Relaxed structures: Pm-3m SmRh(110) on Fm-3m CaO(100)

2 cells of SmRh(110) on 3 of CaO(100), with [001] along [011]; the film is strained by +3.6% and −2.3% in the plane and −0.7% along its normal. The learned potential PET-MAD placed the film on the substrate, for up to three pairs of terminations. DFT then relaxed up to 6 Å on each side of the interface, with the rest of the substrate held and the rest of the film rigid, and the same atoms of each slab alone.

The interface (24 Ca, 24 O, 10 Rh and 10 Sm atoms), relaxed in r2SCAN+rVV10:
68
Lattice="3.3892 0 0 0 10.1675 0 0 0 43.2" pbc="T T F"
Ca 1.695 1.692 7.185
O 3.389 3.386 7.215
Ca 1.695 5.081 7.185
O 3.389 6.775 7.215
Ca 1.695 8.47 7.185
O 3.389 10.165 7.215
O 1.694 1.694 9.56
Ca 0.001 3.388 9.55
O 1.694 5.084 9.56
Ca 0.001 6.777 9.55
O 1.694 8.473 9.56
Ca 0.001 10.166 9.55
O 0 0 11.942
Ca 1.695 1.695 11.942
O 0 3.389 11.942
Ca 1.695 5.084 11.942
O 0 6.778 11.942
Ca 1.695 8.473 11.942
Ca 0 0 14.339
O 1.695 1.695 14.339
Ca 0 3.389 14.339
O 1.695 5.084 14.339
Ca 0 6.778 14.339
O 1.695 8.473 14.339
O 0 0 16.735
Ca 1.695 1.695 16.735
O 0 3.389 16.735
Ca 1.695 5.084 16.735
O 0 6.778 16.735
Ca 1.695 8.473 16.735
Ca 0 0 19.132
O 1.695 1.695 19.132
Ca 0 3.389 19.132
O 1.695 5.084 19.132
Ca 0 6.778 19.132
O 1.695 8.473 19.132
Ca 1.695 8.473 21.421
O 0.001 0.039 21.486
O 0.001 6.74 21.485
Ca 1.695 1.703 21.583
O 0.001 3.389 21.646
Ca 1.695 5.076 21.582
O 1.695 8.473 23.611
Ca 0.001 6.924 23.832
Ca 0.001 10.022 23.834
O 1.696 1.567 24.12
O 1.696 5.213 24.119
Ca 0.001 3.39 24.155
Sm 1.697 1.044 26.565
Sm 1.697 5.739 26.565
Rh 0.004 8.481 26.795
Rh 0.003 3.392 27.064
Sm 1.699 8.476 29.019
Rh 0.004 0.855 29.077
Rh 0.004 5.929 29.076
Sm 1.698 3.392 29.24
Sm 1.699 0.85 31.547
Rh 0.004 3.392 31.547
Sm 1.699 5.933 31.547
Rh 0.004 8.475 31.547
Sm 1.703 3.39 33.88
Sm 1.703 8.473 33.88
Rh 0.005 0.847 33.96
Rh 0.005 5.93 33.96
Rh 0.007 3.381 36.048
Rh 0.007 8.464 36.048
Sm 1.701 0.848 36.233
Sm 1.701 5.932 36.233

The strained slab of Pm-3m SmRh(110) alone (10 Rh and 10 Sm atoms), relaxed in r2SCAN+rVV10:
20
Lattice="3.3892 0 0 0 10.1675 0 0 0 22.4" pbc="T T F"
Sm 1.704 0.862 6.301
Sm 1.704 5.947 6.301
Rh 0.009 3.349 6.562
Rh 0.009 8.433 6.562
Rh 0.009 0.849 8.662
Rh 0.009 5.933 8.662
Sm 1.704 3.394 8.777
Sm 1.703 8.478 8.777
Sm 1.703 0.853 11.204
Rh 0.008 3.395 11.204
Sm 1.703 5.936 11.204
Rh 0.008 8.478 11.204
Sm 1.706 3.393 13.537
Sm 1.706 8.476 13.537
Rh 0.009 0.849 13.618
Rh 0.009 5.933 13.618
Rh 0.011 3.384 15.705
Rh 0.011 8.467 15.705
Sm 1.705 0.851 15.891
Sm 1.705 5.934 15.891
